Relaxed structures: Al0.1875Ga0.8125N/In0.25Al0.75N on GaN(10−10)

Each layer is strained to the substrate's lattice, and an alloy is one quasirandom cell.

A superlattice of the two layers (Al30Ga26In8N64), relaxed in r2SCAN:
128
Lattice="10.362 0 0 0 6.364 0 0 0 22.0659" pbc="T T T"
N 5.834 1.618 0.849
N 0.672 1.577 0.924
Ga 3.845 1.577 0.915
Ga 9.066 1.586 0.858
N 0.721 4.785 0.939
Ga 9.125 4.776 0.887
Ga 3.788 4.795 0.953
N 5.735 4.779 1.071
Al 1.274 0.011 1.826
Ga 6.449 0.034 1.841
Al 1.281 3.171 1.804
N 8.411 3.186 1.776
N 8.413 6.361 1.783
N 3.165 0.023 1.863
N 3.184 3.167 1.864
Ga 6.443 3.174 1.857
N 0.654 0.001 3.608
Ga 9.059 0.001 3.631
N 0.656 3.18 3.592
Al 3.853 3.179 3.644
Ga 9.066 3.182 3.624
Ga 3.866 0.007 3.665
N 5.824 0.021 3.669
N 5.76 3.17 3.669
Ga 1.289 1.593 4.546
N 3.247 1.63 4.547
N 3.252 4.737 4.537
Ga 1.291 4.771 4.541
N 8.418 4.77 4.549
Ga 6.459 1.604 4.578
N 8.423 1.596 4.553
Ga 6.452 4.768 4.552
N 0.69 1.585 6.412
Ga 3.854 1.591 6.397
N 5.813 1.596 6.397
Ga 9.083 1.59 6.392
N 0.689 4.778 6.408
Ga 3.855 4.774 6.392
N 5.816 4.771 6.384
Ga 9.08 4.774 6.388
N 3.194 0 7.337
Ga 6.464 0.001 7.282
N 8.425 0 7.311
Al 1.283 3.182 7.263
N 3.18 3.183 7.291
Ga 6.471 3.183 7.293
N 8.427 3.182 7.304
Al 1.29 6.363 7.288
N 0.665 3.178 9.031
Al 3.858 0 9.12
N 5.766 0.004 9.078
Ga 3.873 3.181 9.11
N 5.835 3.178 9.124
Ga 9.07 3.179 9.146
N 0.671 6.363 9.08
Ga 9.075 0 9.154
Ga 1.303 1.613 9.998
N 3.273 1.567 10.034
Ga 6.461 1.561 10.014
Ga 1.3 4.747 9.992
N 3.266 4.796 10.026
Ga 6.465 4.8 9.99
N 8.43 1.59 10.104
N 8.432 4.77 10.098
N 5.787 1.461 11.833
Al 3.891 1.597 11.824
N 0.594 1.733 11.803
N 0.594 4.625 11.796
Al 3.889 4.767 11.811
N 5.776 4.906 11.779
Al 9.082 1.605 11.889
Al 9.084 4.75 11.881
N 3.349 6.362 12.598
Al 6.527 6.34 12.722
Al 1.29 3.181 12.777
N 3.247 3.183 12.771
In 6.475 3.207 12.777
N 8.607 3.18 12.843
In 1.256 6.359 12.772
N 8.489 6.357 12.79
N 6.045 6.223 14.529
N 0.71 3.189 14.634
In 3.914 6.341 14.623
Al 3.768 3.2 14.661
Al 9.169 3.19 14.654
N 5.65 3.335 14.703
Al 9.072 6.336 14.658
N 0.615 6.345 14.784
Al 1.248 1.586 15.586
In 6.529 1.631 15.554
N 8.659 1.6 15.567
N 3.16 1.689 15.627
Al 6.513 4.743 15.56
N 8.448 4.736 15.569
Al 1.254 4.768 15.598
N 3.133 4.671 15.651
N 5.815 4.665 17.324
N 0.643 1.469 17.365
Al 3.837 1.602 17.402
Al 9.136 1.572 17.406
Al 3.884 4.759 17.381
Al 9.075 4.777 17.391
N 0.589 4.894 17.351
N 5.714 1.712 17.476
N 3.348 3.195 18.212
Al 6.509 3.179 18.299
N 8.481 3.17 18.308
Al 1.288 6.354 18.326
N 3.244 6.351 18.333
N 8.602 6.363 18.338
In 6.464 0.002 18.398
In 1.258 3.195 18.387
N 6.045 3.077 20.109
N 0.694 0.006 20.181
Al 3.762 0.016 20.217
Al 9.159 0.009 20.154
In 3.918 3.164 20.223
Al 9.055 3.157 20.182
N 5.641 0.147 20.333
N 0.592 3.165 20.406
N 8.43 1.551 21.046
Al 6.504 1.591 21.131
N 8.643 4.793 21.051
N 3.106 1.477 21.185
Al 1.236 1.561 21.176
Al 1.232 4.794 21.17
In 6.523 4.811 21.197
N 3.134 4.887 21.175
